Relaxed structures: Pm-3m ScAl3(111) on P63mc ZnO(11-20)

2 cells of ScAl3(111) on 2 of ZnO(11-20), with [10-1] along [1-100]; the film is strained by +4.1% and −3.0% in the plane and −0.1% along its normal. The learned potential PET-MAD placed the film on the substrate, for up to three pairs of terminations. DFT then relaxed up to 6 Å on each side of the interface, with the rest of the substrate held and the rest of the film rigid, and the same atoms of each slab alone.

The strained slab of Pm-3m ScAl3(111) alone (30 Al and 10 Sc atoms), relaxed in r2SCAN+rVV10:
40
Lattice="0 5.5981 0 -10.4037 0 0 0 0 23.04" pbc="T T F"
Al -7.153 0.931 6.678
Al -1.951 0.952 6.678
Al -4.467 2.341 6.743
Al -1.951 3.73 6.678
Al -7.152 3.751 6.678
Al -9.669 5.14 6.743
Sc -9.739 2.341 6.852
Sc -4.537 5.14 6.852
Al -8.836 0.927 9.141
Al -3.635 0.955 9.142
Al -1.077 2.341 9.146
Al -3.634 3.726 9.141
Al -8.837 3.755 9.142
Al -6.279 5.14 9.146
Sc -6.249 2.341 9.187
Sc -1.048 5.14 9.187
Al -5.373 0.944 11.523
Al -0.17 0.943 11.52
Al -7.975 2.339 11.516
Sc -2.77 2.34 11.52
Al -5.372 3.742 11.52
Al -0.172 3.743 11.523
Sc -7.972 5.14 11.52
Al -2.774 5.138 11.516
Sc -9.698 2.341 13.831
Sc -4.496 5.14 13.831
Al -7.099 0.941 13.893
Al -1.896 0.946 13.893
Al -4.463 2.339 13.893
Al -7.097 3.745 13.893
Al -1.897 3.74 13.893
Al -9.665 5.138 13.893
Sc -6.174 2.345 16.205
Sc -0.973 5.143 16.205
Al -8.765 0.933 16.285
Al -3.568 0.953 16.283
Al -1.051 2.345 16.252
Al -3.563 3.732 16.285
Al -8.77 3.752 16.283
Al -6.253 5.144 16.252
